Relaxed point defects in Ta3Si (P42/n)

Each is one defect in a periodic cell, named by the atoms that it adds and removes. Nearby atoms may have rearranged, and its site needn't be the most stable one. Unless it was free, the lattice is the bulk crystal's, which may come from another functional.

Mn in place of one Si atom (MnSi15Ta48), relaxed in r2SCAN:
64
Lattice="0 0 10.3873 0 -10.1682 -5.1936 10.1682 0 5.1936" pbc="T T T"
Ta 2.633 -9.067 -2.689
Mn 0.505 -7.815 -2.64
Ta 5.453 -9.549 -1.232
Si 2.837 -9.721 -0.153
Si 2.239 -5.533 -0.135
Ta 1.029 -7.826 0.035
Ta 4.013 -7.44 0.112
Ta 3.417 -3.55 1.145
Ta 0.366 -4.435 1.231
Ta 1.676 -1.516 1.164
Ta 9.544 -9.779 1.401
Ta 5.702 -5.453 1.37
Ta 6.57 -8.521 1.456
Ta 8.626 -6.79 1.49
Si 5.538 -2.836 2.443
Ta 2.755 -9.114 2.467
Ta 2.345 -6.135 2.484
Si 0.471 -7.941 2.727
Ta 7.799 -4.021 2.728
Si 4.622 -7.306 2.763
Ta 3.548 -1.674 3.736
Ta 4.434 -4.704 3.826
Ta 1.508 -3.424 3.755
Ta 0.634 -0.404 3.834
Ta 5.453 -9.523 3.978
Ta 8.541 -8.613 4.019
Ta 9.796 -5.708 3.952
Ta 6.759 -6.585 4.051
Si 2.846 -9.708 5.043
Si 2.227 -5.549 5.042
Ta 6.139 -2.736 5.069
Ta 9.118 -2.341 5.069
Ta 1.042 -7.818 5.292
Ta 4.028 -7.432 5.327
Si 7.943 -4.613 5.361
Si 7.323 -0.457 5.356
Ta 3.413 -3.573 6.345
Ta 1.676 -1.542 6.343
Ta 4.706 -0.655 6.416
Ta 9.552 -9.813 6.543
Ta 0.358 -4.506 6.457
Ta 6.627 -8.494 6.645
Ta 8.669 -6.745 6.635
Ta 5.738 -5.457 6.572
Si 5.544 -2.855 7.635
Si 9.704 -2.238 7.636
Ta 2.361 -6.164 7.722
Si 4.64 -7.342 7.944
Ta 7.814 -4.027 7.936
Ta 7.433 -1.057 7.935
Ta 1.537 -3.417 8.939
Ta 3.573 -1.666 8.938
Ta 4.463 -4.71 9.032
Ta 0.647 -0.374 9.021
Ta 8.501 -8.658 9.226
Ta 6.755 -6.614 9.241
Ta 9.789 -5.731 9.162
Ta 6.146 -2.721 10.268
Ta 9.106 -2.376 10.267
Si 7.336 -0.443 10.536
Si 7.93 -4.646 10.562
Ta 4.714 -0.616 11.629
Si 9.719 -2.25 12.83
Ta 7.451 -1.054 13.101
